Relaxed structures from a DFT study of cleavage through a sheet of P on Cu sites in the (111) plane of Cu (Fm-3m); 4.52 P per nm² or 1 per 4 primitive cells of the plane, neutral cell, cut between atomic planes 2.06 Å apart

They can include metastable forms, forms that only their symmetry keeps from distorting, and reference structures, such as a clean host or a free molecule. Many lattices were held, and may come from another functional. Learned potentials proposed many of the starting structures, and made any amorphous part.

A slab (27 Cu and 1 P atoms), relaxed in r2SCAN with the first 4 atoms held:
28
Lattice="5.0534 0 0 2.5267 4.3764 0 0 0 24.9" pbc="T T F"
Cu 1.263 0.729 12.439
Cu 3.79 0.729 12.439
Cu 2.526 2.917 12.439
Cu 5.053 2.917 12.439
Cu 1.263 0.729 6.296
Cu 3.79 0.73 6.294
Cu 2.527 2.917 6.294
Cu 5.052 2.917 6.294
Cu 2.526 1.458 8.334
Cu 5.053 1.458 8.334
Cu 3.79 3.647 8.334
Cu 6.316 3.647 8.338
Cu 0.002 0.001 10.386
Cu 2.524 0.001 10.386
Cu 1.263 2.186 10.386
Cu 3.79 2.188 10.385
Cu 2.526 1.458 14.488
Cu 5.053 1.458 14.488
Cu 3.79 3.647 14.488
Cu 6.316 3.647 14.531
Cu 3.79 2.188 16.516
Cu 0.009 0.005 16.569
Cu 2.517 0.005 16.569
Cu 1.263 2.177 16.569
P 1.263 0.729 18.632
Cu 3.79 0.735 18.616
Cu 2.532 2.914 18.616
Cu 5.048 2.914 18.616

A periodic cell of the crystal with a sheet of the guest (Cu27P), relaxed in r2SCAN with its height free:
{"group": "R-3m", "cell": {"a": 5.053, "c": 43.387}, "sites": [["Cu", "6c", 0, 0, 0.1431], ["Cu", "6c", 0, 0, 0.2845], ["Cu", "6c", 0, 0, 0.4285], ["Cu", "9e", 0, 0.5, 0], ["Cu", "18h", 0.0001, 0.5, 0.2857], ["Cu", "18h", 0.0005, 0.5003, 0.1429], ["Cu", "18h", 0.001, 0.5005, 0.5711], ["P", "3a", 0, 0, 0]]}
